Relaxed structures: amorphous SiO2/HfO2 with an oxide layer of 75% Tb and 25% Po

Each slab has the added oxide between SiO2 below and HfO2 above. Learned potentials melted, quenched and relaxed it. DFT then relaxed only its middle, for up to 12 steps.

A slab (Hf24O109Po2Si24Tb6), relaxed in r2SCAN:
165
Lattice="10.5 0 0 0 10.5 0 0 0 29" pbc="T T F"
O 7.008 1.477 5.22
O 7.602 4.289 5.253
O 7.91 9.407 5.306
O 3.692 1.853 5.42
O 3.615 4.779 5.521
O 8.846 6.849 5.479
O 2.352 7.379 5.596
O 5.194 10.15 5.624
O 0.074 8.82 5.829
O 2.514 9.981 5.922
Si 6.789 10.482 5.864
Si 7.038 2.917 5.99
Si 9.007 8.393 6.031
Si 7.943 5.652 6.125
Si 3.836 0.393 6.174
Si 3.943 3.288 6.175
Si 2.973 6.073 6.343
Si 1.629 8.667 6.317
O 6.534 6.389 6.438
O 5.534 3.272 6.531
O 1.665 5.462 7.094
O 8.116 2.613 7.156
O 4.109 6.675 7.349
O 2.869 3.189 7.404
O 8.678 5.124 7.489
O 6.96 10.434 7.485
O 8.649 8.45 7.63
O 0.127 3.354 7.708
O 3.984 0.674 7.78
Si 5.672 6.67 7.769
Si 1.584 4.051 7.872
O 1.655 8.47 7.943
Si 9.042 3.619 8.004
Si 7.398 9.168 8.405
O 6.181 8.06 8.465
O 5.913 5.393 8.737
Si 4.076 0.383 9.332
O 1.555 4.455 9.422
Si 2.363 8.495 9.412
O 8.361 3.91 9.504
O 3.807 9.274 9.459
Si 7.018 4.934 9.874
O 2.537 6.974 9.879
O 2.74 1.217 9.963
O 7.744 9.086 10.032
O 5.304 1.071 10.061
Si 2.436 5.423 10.386
O 1.504 9.427 10.454
O 3.821 4.689 10.568
O 7.475 6.356 10.556
O 6.361 3.885 10.929
Si 2.047 0.303 11.164
Tb 4.395 2.741 11.174
Si 7.392 7.901 11.177
O 1.611 5.478 11.77
O 0.867 1.178 11.852
O 6.02 8.194 12
O 3.292 0.204 12.173
O 8.531 7.813 12.365
Tb 7.593 2.965 12.503
O 10.452 9.466 12.68
O 8.889 1.211 12.856
Si 10.376 0.568 12.997
O 5.484 2.357 13.086
Tb 4.667 9.504 13.273
Si 9.741 8.202 13.351
O 7.108 4.792 13.622
O 4.019 5.075 13.568
Hf 1.922 6.008 13.583
O 0.217 6.994 13.749
O 3.064 7.808 13.66
Po 5.71 6.199 13.991
O 6.087 0.222 14.454
O 1.351 4.221 14.543
O 0.208 0.712 14.56
Si 5.839 1.784 14.578
O 7.336 2.416 14.845
O 9.247 8.762 14.858
O 3.134 10.47 15.066
Tb 8.7 0.698 15.402
O 7.86 6.598 15.362
O 4.907 8.449 15.502
Tb 3.509 4.136 15.575
O 9.694 2.998 15.688
O 2.596 6.177 15.674
Po 2.898 8.182 15.735
O 4.94 2.402 15.777
Si 0.727 3.394 15.822
Tb 7.804 4.392 15.847
O 5.45 5.4 15.886
O 1.989 2.296 15.994
Si 8.321 7.977 15.99
Si 2.537 0.788 16.283
O 7.357 9.224 16.29
O 1.094 4.32 17.157
O 1.482 10.481 17.238
O 9.197 7.716 17.43
O 3.699 0.884 17.513
Hf 5.716 9.172 17.472
O 9.2 0.324 17.617
O 6.392 0.653 17.63
O 6.521 3.97 17.69
O 8.979 4.739 17.672
O 6.56 7.32 17.712
O 4.01 7.627 17.724
O 3.924 4.077 17.799
O 1.198 7.641 17.808
Hf 5.285 2.3 18.008
Hf 5.339 5.758 18.105
Hf 0.116 5.885 18.069
Hf 0.039 9.362 18.149
Hf 7.931 0.624 19.207
O 1.551 2.246 19.244
O 6.831 9.278 19.247
Hf 2.629 0.562 19.315
Hf 2.549 3.903 19.301
Hf 7.978 3.956 19.287
Hf 7.87 7.504 19.311
Hf 2.724 7.66 19.308
O 1.563 5.687 19.418
O 6.723 2.295 19.477
O 6.797 5.725 19.57
O 1.441 9.42 19.608
O 4.074 2.289 19.71
O 9.19 2.342 19.727
O 4.082 5.947 19.71
O 9.42 6.049 19.734
O 9.292 9.255 19.735
O 3.996 9.381 19.652
O 2.907 0.603 21.383
O 8.157 0.586 21.383
O 2.908 4.097 21.377
O 8.157 4.087 21.377
O 2.907 7.605 21.38
O 8.157 7.59 21.381
O 0.186 0.597 21.579
O 5.437 0.594 21.576
O 0.186 4.094 21.578
O 5.436 4.094 21.573
O 0.184 7.599 21.58
O 5.436 7.597 21.575
Hf 4.321 2.345 21.862
Hf 9.572 2.344 21.864
Hf 4.324 5.846 21.858
Hf 9.574 5.843 21.863
Hf 4.32 9.346 21.865
Hf 9.57 9.346 21.867
Hf 1.657 0.599 22.97
Hf 6.906 0.589 22.967
Hf 1.662 4.097 22.965
Hf 6.909 4.089 22.962
Hf 1.659 7.6 22.967
Hf 6.907 7.59 22.965
O 8.201 2.338 23.335
O 2.955 2.352 23.338
O 2.958 5.849 23.331
O 8.206 5.834 23.336
O 8.201 9.335 23.341
O 2.953 9.351 23.34
O 0.511 2.349 23.395
O 5.76 2.342 23.39
O 0.517 5.848 23.39
O 5.764 5.843 23.387
O 5.759 9.342 23.393
O 0.51 9.351 23.396

A slab (Hf24O109Po2Si24Tb6), relaxed in r2SCAN:
165
Lattice="10.5 0 0 0 10.5 0 0 0 29" pbc="T T F"
O 0.666 5.363 5.029
O 9.705 2.914 5.111
O 2.442 7.147 5.399
O 10.183 0.298 5.538
O 4.953 0.424 5.47
O 7.594 1.298 5.549
O 0.193 8.203 5.635
O 2.316 9.972 5.636
Si 10.303 4.247 5.844
Si 9.18 1.547 5.888
O 4.221 5.457 5.877
Si 0.956 6.766 5.852
O 5.508 2.968 6.005
O 6.653 5.391 6.142
O 4.506 8.368 6.097
Si 0.749 9.684 6.101
Si 6.073 1.426 6.152
Si 3.874 9.891 6.172
O 9.153 5.271 6.303
Si 3.725 6.947 6.335
Si 5.353 4.503 6.522
Si 7.882 5.614 7.148
O 0.578 3.699 7.166
O 9.308 1.839 7.486
O 0.909 6.389 7.451
O 6.154 0.969 7.717
O 0.769 9.697 7.734
O 3.804 10.355 7.736
O 7.91 7.113 7.798
O 3.369 6.848 7.931
O 5.13 4.514 8.143
Si 10.492 2.656 8.261
O 7.689 4.542 8.369
O 1.204 1.643 8.639
Si 2.011 6.292 8.637
Si 4.909 0.551 8.686
Si 1.04 0.085 9.123
Si 6.28 4.821 9.226
O 7.587 9.005 9.151
Si 7.539 7.409 9.293
O 2.307 4.905 9.385
O 4.39 1.879 9.47
O 6.247 6.43 9.641
O 9.771 2.872 9.72
O 1.266 7.221 9.798
O 5.576 10.19 9.893
O 2.262 9.959 9.996
O 10.247 0.25 10.153
Si 7.132 10.019 10.306
O 7.789 0.987 10.365
O 5.978 3.833 10.465
O 8.501 6.945 10.487
Si 9.348 1.553 10.643
Si 4.765 2.746 10.786
Si 2.871 5.024 10.922
O 4.03 6.078 11.147
O 3.323 3.47 11.193
Si 1.045 7.218 11.407
Si 2.788 9.66 11.566
O 7.571 9.112 11.655
O 1.567 5.661 11.809
O 4.294 9.125 11.79
Si 8.504 7.696 11.932
O 5.232 2.017 12.141
O 1.962 8.325 12.09
O 9.224 1.986 12.17
O 10.118 7.563 12.155
O 2.447 0.463 12.401
Tb 5.228 7.374 12.382
Tb 7.295 2.182 13.143
O 7.656 7.046 13.127
Tb 3.145 2.164 13.427
O 3.928 4.524 13.455
O 1.466 3.694 13.907
O 7.075 4.235 13.963
Po 2.36 5.516 14.233
O 4.644 6.689 14.455
O 7.523 0.81 14.769
Hf 5.446 4.662 14.883
O 4.708 2.618 15
Tb 8.541 6.059 15.207
O 4.606 9.343 15.208
O 2.414 1.177 15.421
O 10.042 7.625 15.604
O 2.23 8.186 15.675
Tb 0.84 2.948 15.896
O 2.879 4.697 15.992
O 6.47 6.074 16.02
O 10.01 1.35 16.137
O 9.824 4.602 16.092
Po 8.676 10.445 16.125
Hf 3.11 9.997 16.193
Hf 5.195 7.703 16.268
Si 0.878 7.758 16.498
Si 4.729 2.54 16.614
O 5.909 3.676 16.748
O 4.685 0.98 17.092
O 6.793 8.726 17.113
O 1.129 6.319 17.292
O 0.829 8.944 17.629
O 4.451 6.229 17.665
O 7.714 0.714 17.773
O 3.758 3.22 17.758
O 8.187 6.229 17.77
O 4.249 8.937 17.792
O 1.023 3.707 18.015
Hf 2.695 5.128 18.098
O 8.084 3.763 18.192
Hf 9.792 5.031 18.209
Hf 6.47 5.156 18.207
Hf 5.947 10.28 18.23
O 9.759 1.423 19.43
O 10.075 6.633 19.421
Tb 8.076 7.847 19.376
O 2.609 1.39 19.519
O 6.03 1.424 19.486
Hf 8.007 2.317 19.506
O 2.6 6.644 19.456
O 6.125 6.678 19.508
Hf 0.937 8.142 19.545
Hf 4.248 2.475 19.65
Hf 4.293 7.736 19.557
Hf 0.91 2.438 19.651
O 5.998 3.972 19.846
O 6.073 9.24 19.911
O 9.791 3.937 20.017
O 2.78 4.015 19.968
O 2.743 9.096 20.049
O 9.766 9.185 20.025
O 0.936 2.794 21.647
O 4.439 2.791 21.642
O 7.938 2.795 21.642
O 0.945 8.044 21.629
O 4.439 8.043 21.64
O 7.938 8.045 21.633
O 0.943 0.074 21.826
O 4.444 0.07 21.839
O 7.94 0.072 21.833
O 0.944 5.319 21.831
O 4.442 5.319 21.832
O 7.942 5.322 21.83
Hf 2.693 4.203 22.126
Hf 6.192 4.205 22.121
Hf 9.691 4.207 22.127
Hf 2.691 9.456 22.118
Hf 6.192 9.457 22.123
Hf 9.692 9.46 22.112
Hf 0.941 1.539 23.227
Hf 4.443 1.542 23.228
Hf 7.942 1.543 23.226
Hf 0.945 6.796 23.215
Hf 4.443 6.79 23.223
Hf 7.943 6.795 23.218
O 2.688 0.393 23.646
O 9.694 0.395 23.643
O 2.691 2.835 23.602
O 6.19 2.836 23.597
O 9.685 2.839 23.604
O 2.694 5.645 23.648
O 6.193 5.643 23.646
O 9.694 5.65 23.645
O 2.686 8.088 23.593
O 6.195 8.085 23.595
O 9.693 8.09 23.583
O 6.194 0.394 23.654

A slab (Hf24O109Po2Si24Tb6), relaxed in r2SCAN:
165
Lattice="10.5 0 0 0 10.5 0 0 0 30" pbc="T T F"
O 9.567 7.525 5.416
O 6.724 8.22 5.394
O 1.742 6.793 5.872
O 4.538 7.1 5.915
Si 8.147 7.855 6.184
Si 5.357 8.448 6.333
Si 0.199 6.823 6.394
O 7.968 3.675 6.564
O 10.166 5.298 6.644
Si 3.17 6.574 6.644
O 4.016 9.436 6.675
O 5.403 3.307 6.844
O 6.979 1.038 6.857
O 3.407 5.007 6.895
O 7.877 6.436 7.028
O 8.493 9.266 6.966
Si 6.842 2.643 7.192
Si 8.683 5.002 7.25
O 6.141 8.973 7.69
Si 7.304 10.127 7.677
Si 4.506 4.257 7.811
O 0.11 7.643 7.796
O 3.148 7.397 8.048
Si 3.329 9.028 8.123
O 1.824 9.548 8.373
O 5.345 5.358 8.724
O 6.963 2.756 8.802
O 3.683 3.305 8.822
O 8.854 4.557 8.823
Si 0.592 8.653 8.96
O 7.638 0.006 9.204
O 9.391 1.949 9.45
O 4.172 9.455 9.439
O 10.077 9.801 9.443
Si 8.359 3.198 9.556
Si 9.035 0.398 9.947
O 2.107 5.263 9.86
O 1.19 7.72 10.131
Si 2.982 3.947 10.188
Si 5.278 5.705 10.333
O 4.744 7.195 10.615
Si 4.578 8.8 10.817
O 4.323 4.525 11.037
Si 1.571 6.381 10.961
O 8.157 3.481 11.115
O 2.176 3.01 11.199
O 6.647 5.576 11.16
O 5.978 9.399 11.355
O 8.861 0.204 11.541
O 0.16 5.844 11.577
O 3.373 9.185 11.846
O 0.563 9.629 11.924
Si 7.48 4.552 12.111
O 2.578 6.545 12.178
O 9.326 7.971 12.534
Si 2.015 9.894 12.508
O 2.252 0.972 12.651
Si 1.567 2.462 12.661
Si 9.496 9.636 12.674
Si 9.796 6.463 12.777
O 8.566 5.416 12.943
Si 6.292 9.624 12.93
O 0.002 2.534 12.971
O 6.715 3.73 13.242
O 5.601 0.567 13.342
Tb 4.467 3.825 13.444
O 7.822 9.655 13.484
O 2.357 3.24 13.842
Tb 3.64 7.54 13.827
O 5.648 8.449 13.813
O 2.123 9.138 13.933
O 0.064 6.377 14.233
O 10.049 10.228 14.157
Tb 8.992 2.793 14.525
O 4.298 5.57 14.569
Si 5.649 1.055 14.899
O 4.58 2.266 15.113
O 7.16 1.602 15.28
Po 0.696 9.273 15.565
Si 9.909 6.143 15.71
O 9.004 4.768 15.828
Tb 7.262 9.036 15.785
O 5.355 10.331 15.944
O 8.716 7.266 15.965
O 2.054 0.194 16.077
Tb 2.273 2.466 16.086
O 0.043 2.724 16.206
O 3.282 7.703 16.182
O 6.049 7.2 16.31
Hf 4.296 5.999 16.561
O 6.118 4.512 16.677
O 9.756 10.091 16.736
O 0.485 6.322 16.883
O 3.185 4.289 16.954
Hf 7.458 5.995 17.114
Po 6.067 2.599 17.374
Tb 3.507 9.599 17.495
O 7.944 2.775 17.92
Hf 9.839 3.414 17.926
O 7.729 9.851 18.168
O 2.52 2.011 18.304
O 8.943 5.356 18.467
O 4.561 5.659 18.545
O 4.957 0.365 18.622
O 7.129 7.242 18.634
Hf 9.642 10.173 18.714
O 1.056 4.296 18.846
O 1.375 9.99 18.752
O 10.192 1.728 18.946
Hf 0.41 6.232 18.988
Hf 3.2 4.091 19.096
O 5.174 3.085 19.222
O 4.537 8.321 19.175
O 1.958 7.347 19.416
Hf 6.278 9.332 19.424
O 9.911 8.175 19.541
Hf 1.495 1.425 20.005
Hf 4.665 1.443 20.318
Hf 4.962 6.625 20.261
Hf 8.169 6.663 20.341
Hf 1.353 8.873 20.469
O 2.997 2.673 20.632
O 3.36 5.385 20.706
O 6.608 5.468 20.705
O 9.992 5.751 20.732
O 10.451 10.436 20.721
O 2.897 10.477 20.717
O 6.353 0.348 20.753
O 6.658 8.076 20.889
O 1.325 1.492 22.411
O 4.837 1.494 22.408
O 8.331 1.499 22.408
O 1.334 6.742 22.403
O 4.829 6.744 22.406
O 8.329 6.747 22.403
O 1.331 4.212 22.599
O 4.83 4.215 22.596
O 8.33 4.22 22.603
O 1.328 9.465 22.6
O 4.83 9.466 22.605
O 8.329 9.47 22.599
Hf 3.079 0.079 22.891
Hf 6.58 0.085 22.893
Hf 10.079 0.085 22.892
Hf 3.08 5.33 22.886
Hf 6.579 5.333 22.886
Hf 10.082 5.331 22.886
Hf 1.329 2.745 23.994
Hf 4.831 2.747 23.99
Hf 8.33 2.747 23.995
Hf 1.329 7.992 23.989
Hf 4.829 7.994 23.992
Hf 8.329 7.997 23.988
O 3.082 1.45 24.36
O 6.584 1.452 24.368
O 10.077 1.451 24.369
O 3.081 3.892 24.416
O 6.577 3.895 24.415
O 10.081 3.894 24.417
O 3.08 6.698 24.361
O 6.579 6.701 24.36
O 10.082 6.7 24.357
O 3.076 9.14 24.419
O 6.58 9.143 24.418
O 10.078 9.142 24.416

A slab (Hf24O109Po2Si24Tb6), relaxed in r2SCAN:
165
Lattice="10.5 0 0 0 10.5 0 0 0 30" pbc="T T F"
O 8.241 4.316 5.402
O 5.349 4.508 5.535
O 0.232 5.026 5.522
O 10.277 2.437 5.924
O 2.716 5.594 5.936
O 0.695 7.567 5.992
Si 9.689 3.949 6.108
Si 6.854 4.629 6.217
O 0.072 10.287 6.17
Si 1.188 6.043 6.339
O 8.18 1.117 6.364
O 2.595 9.152 6.351
Si 3.985 4.705 6.461
O 5.634 1.477 6.584
Si 9.772 1.103 6.722
O 3.477 3.138 6.699
O 6.851 6.189 6.727
Si 0.996 9.025 6.659
O 5.046 8.304 7.163
Si 7.044 1.832 7.279
Si 4.295 1.884 7.396
O 6.988 3.467 7.369
Si 3.743 9.258 7.5
O 3.729 0.395 7.714
O 9.613 4.097 7.735
O 4.532 5.652 7.711
Si 5.669 6.847 7.666
O 0.929 5.877 7.95
O 0.747 9.041 8.269
O 9.845 1.242 8.374
O 7.288 1.22 8.775
O 4.702 2.615 8.781
Si 10.188 5.199 8.774
O 3.22 8.6 8.893
O 8.946 6.193 9.058
O 6.398 7.083 9.091
O 2.941 4.684 9.442
Si 8.767 1.013 9.546
Si 1.733 8.512 9.505
Si 3.91 3.446 9.925
Si 7.644 6.598 10.001
O 0.387 4.733 10.142
O 8.807 9.99 10.065
O 1.7 7.026 10.264
Si 1.853 5.409 10.392
O 1.489 9.553 10.692
O 9.374 1.905 10.79
O 2.854 2.579 10.838
O 5.05 4.039 10.841
O 7.153 5.416 10.976
O 7.857 7.812 11.021
Si 8.537 9.18 11.442
Si 5.722 5.208 11.744
O 2.242 4.952 11.959
O 4.747 6.441 12.025
O 9.925 8.695 12.143
Si 2.37 3.263 12.247
Si 0.862 9.463 12.183
Si 10.088 1.819 12.28
O 7.623 10.116 12.388
O 0.808 2.9 12.541
O 0.435 0.468 12.59
O 6.097 1.747 12.996
O 6.009 4.415 13.139
O 3.635 3.045 13.248
O 1.872 8.738 13.198
O 8.781 1.853 13.258
Si 7.434 0.878 13.415
Tb 3.058 6.772 13.392
Si 5.284 3.034 13.629
O 7.364 0.374 14.93
O 4.116 6.399 15.117
O 5.454 3.069 15.201
O 0.958 6.89 15.202
O 10.014 2.873 15.586
Po 0.901 8.891 15.556
O 2.146 3.491 15.817
O 7.71 7.622 16.086
Po 8.079 2.607 16.217
Tb 6.099 6.111 16.211
O 2.677 8.816 16.311
Si 0.774 3.217 16.592
O 7.901 4.687 16.564
Tb 9.453 6.368 16.578
Tb 6.711 9.639 16.743
Tb 3.995 2.802 16.766
Tb 3.089 6.738 17.072
O 10.425 8.286 17.238
O 5.356 1.014 17.266
O 5.17 7.964 17.28
O 0.318 4.61 17.361
O 4.692 4.827 17.403
O 8.641 1.265 17.596
O 1.004 2.038 17.687
O 9.234 6.449 18.946
O 3.931 2.805 19.039
O 6.504 2.975 19.049
O 6.482 6.357 19.038
O 1.327 6.568 18.974
O 6.559 9.8 18.962
Hf 10.334 1.078 19.099
O 9.2 9.819 19.117
O 1.201 9.948 19.058
O 3.92 6.518 19.161
O 4.029 9.899 19.244
Hf 5.342 1.088 19.277
O 9.515 3.061 19.32
Hf 5.345 4.663 19.399
Hf 10.49 4.849 19.393
Hf 5.276 8.146 19.407
Hf 0.086 8.269 19.37
O 1.473 1.418 20.493
O 1.599 4.546 20.528
Hf 7.918 2.898 20.601
Hf 7.885 6.429 20.61
Hf 7.905 9.89 20.636
Hf 2.585 10.025 20.59
Hf 2.782 2.879 20.698
Hf 2.62 6.504 20.657
O 6.791 1.134 20.752
O 6.839 4.661 20.886
O 6.756 8.15 20.862
O 1.516 8.233 20.88
O 9.289 1.123 21.015
O 4.032 1.195 21.096
O 4.09 4.672 21.055
O 9.346 4.866 21.098
O 4.028 8.126 21.106
O 9.308 8.121 21.053
O 2.904 2.937 22.745
O 8.153 2.931 22.746
O 2.902 6.432 22.745
O 8.152 6.434 22.745
O 2.902 9.931 22.744
O 8.152 9.933 22.746
O 0.183 2.932 22.941
O 5.431 2.932 22.943
O 0.181 6.428 22.942
O 5.431 6.434 22.941
O 0.179 9.931 22.942
O 5.432 9.933 22.942
Hf 4.32 1.182 23.226
Hf 9.568 1.182 23.228
Hf 4.317 4.683 23.228
Hf 9.568 4.68 23.229
Hf 4.317 8.183 23.227
Hf 9.567 8.179 23.227
Hf 1.655 2.931 24.332
Hf 6.905 2.932 24.332
Hf 1.655 6.429 24.332
Hf 6.904 6.432 24.331
Hf 1.654 9.93 24.329
Hf 6.906 9.932 24.333
O 2.952 1.183 24.697
O 8.202 1.185 24.703
O 2.951 4.685 24.704
O 8.199 4.683 24.7
O 2.952 8.182 24.702
O 8.203 8.182 24.704
O 0.51 1.182 24.755
O 5.76 1.182 24.757
O 0.508 4.68 24.758
O 5.758 4.684 24.756
O 0.511 8.18 24.752
O 5.761 8.184 24.754

A slab (Hf24O109Po2Si24Tb6), relaxed in r2SCAN:
165
Lattice="10.5 0 0 0 10.5 0 0 0 29" pbc="T T F"
O 6.974 1.133 5.081
O 1.548 0.157 5.305
O 4.211 0.313 5.262
O 9.504 0.503 5.271
O 8.792 3.213 5.271
Si 8.408 1.641 5.67
O 10.424 8.464 5.799
Si 5.689 0.572 5.932
O 9.564 5.928 5.919
Si 2.854 0.858 5.977
Si 0.152 10.073 5.965
O 3.076 2.492 6.052
Si 8.686 4.574 6.216
O 7.142 5.053 6.198
O 6.045 9.573 6.426
Si 9.586 7.378 6.696
O 4.683 4.481 6.814
O 8.088 7.968 6.795
O 5.433 1.809 6.968
Si 4.251 2.934 7.114
O 8.391 1.663 7.304
Si 5.97 5.375 7.261
O 5.741 6.997 7.34
Si 6.633 8.383 7.339
O 2.651 0.529 7.587
O 0.504 2.255 7.643
O 0.215 10.229 7.6
O 9.149 4.119 7.71
Si 9.465 2.589 8.106
Si 1.196 0.878 8.221
O 10.138 7.206 8.229
O 3.826 2.789 8.653
O 6.43 4.784 8.697
O 6.766 9.087 8.781
O 2.065 7.492 9.35
Si 0.452 7.293 9.609
O 9.456 2.315 9.718
O 1.31 0.749 9.81
O 7.811 6.577 9.883
Si 3.625 3.625 10.046
O 3.546 5.271 10.017
O 4.734 7.871 10.077
Si 6.899 5.243 10.184
Si 5.962 8.959 10.191
Si 3.328 6.965 10.337
O 9.876 8.283 10.446
O 0.377 5.93 10.501
O 5.479 10.486 10.512
O 7.77 3.966 10.62
O 2.254 3.053 10.736
O 4.792 2.798 10.997
Si 8.482 7.578 10.969
Si 1.877 1.489 11.12
Si 8.957 3.043 11.071
O 7.22 8.635 11.324
O 5.867 5.433 11.358
Si 4.841 1.153 11.456
O 3.263 0.749 11.602
O 2.775 7.324 11.77
O 9.993 4.014 11.89
Si 10.298 5.638 11.994
O 8.441 2.026 12.247
O 8.975 6.605 12.197
O 0.88 1.452 12.359
O 5.591 1.112 12.865
Tb 5.353 4.132 13.062
O 0.801 5.759 13.233
O 4.415 6.107 13.512
Tb 7.069 9.97 13.746
Si 8.363 2.626 13.782
Po 1.19 3.1 13.793
Tb 2.382 7.197 13.827
O 3.478 2.802 13.903
O 7.529 4.005 13.877
O 5.244 8.694 13.887
Si 5.225 7.169 14.443
Po 3.443 0.502 14.505
O 9.787 2.684 14.53
O 9.028 9.221 14.586
O 7.536 1.539 14.656
O 2.133 9.331 14.653
O 6.723 6.74 14.869
O 1.657 1.408 15.095
O 5.356 4.305 15.358
Tb 0.176 10.049 15.631
O 1.465 4.075 15.673
O 4.115 7.142 15.671
Hf 7.166 4.865 15.896
O 9.125 5.66 15.876
O 6.933 9.953 16.017
Tb 3.543 3.451 16.153
O 1.637 6.711 16.186
O 4.316 1.165 16.358
Tb 8.031 8.01 16.372
Hf 7.572 1.198 16.674
Hf 0.253 5.278 16.793
Si 3.119 6.743 16.896
O 9.5 1.04 17.061
O 7.192 3.262 17.273
O 10.028 8.723 17.312
O 6.937 6.157 17.4
O 3.363 5.288 17.579
O 3.318 7.932 17.899
O 10.306 3.646 18.107
O 3.264 2.794 18.242
O 6.956 8.527 18.341
O 6.672 1.045 18.512
Hf 4.313 1.08 18.492
O 10.276 6.309 18.566
O 2.714 0 18.704
Hf 10.12 1.551 19.026
Hf 6.724 6.566 19.308
Hf 10.169 8.306 19.267
Hf 6.847 3.361 19.379
O 5.449 4.894 19.41
O 9.168 10.242 19.506
Hf 3.47 4.24 19.554
Hf 3.384 8.826 19.599
O 8.08 4.975 19.69
Hf 7.053 9.833 19.722
Hf 10.251 4.658 19.805
O 5.026 10.132 19.784
O 1.697 5.002 19.927
O 1.143 2.163 20.041
O 8.627 2.42 20.013
O 5.009 2.456 20.02
O 1.498 8.029 20.035
O 5.036 7.498 20.096
O 8.432 7.631 20.109
O 3.256 3.64 21.689
O 6.767 3.638 21.692
O 10.264 3.639 21.692
O 3.259 8.887 21.684
O 6.768 8.887 21.686
O 10.262 8.888 21.685
O 3.258 1.111 21.884
O 6.764 1.11 21.882
O 10.26 1.111 21.887
O 3.262 6.359 21.885
O 6.76 6.358 21.881
O 10.259 6.359 21.885
Hf 1.509 2.226 22.176
Hf 5.011 2.224 22.169
Hf 8.512 2.228 22.174
Hf 1.509 7.474 22.167
Hf 5.012 7.474 22.169
Hf 8.511 7.476 22.167
Hf 3.259 4.888 23.276
Hf 6.76 4.89 23.275
Hf 10.26 4.889 23.278
Hf 3.259 10.135 23.271
Hf 6.762 10.139 23.271
Hf 10.26 10.136 23.273
O 5.007 3.593 23.64
O 1.513 8.839 23.641
O 5.011 8.842 23.64
O 8.513 8.842 23.642
O 1.509 0.782 23.702
O 5.011 0.783 23.694
O 8.51 0.785 23.701
O 1.512 3.592 23.652
O 8.515 3.593 23.651
O 1.509 6.035 23.699
O 5.012 6.036 23.702
O 8.506 6.037 23.699
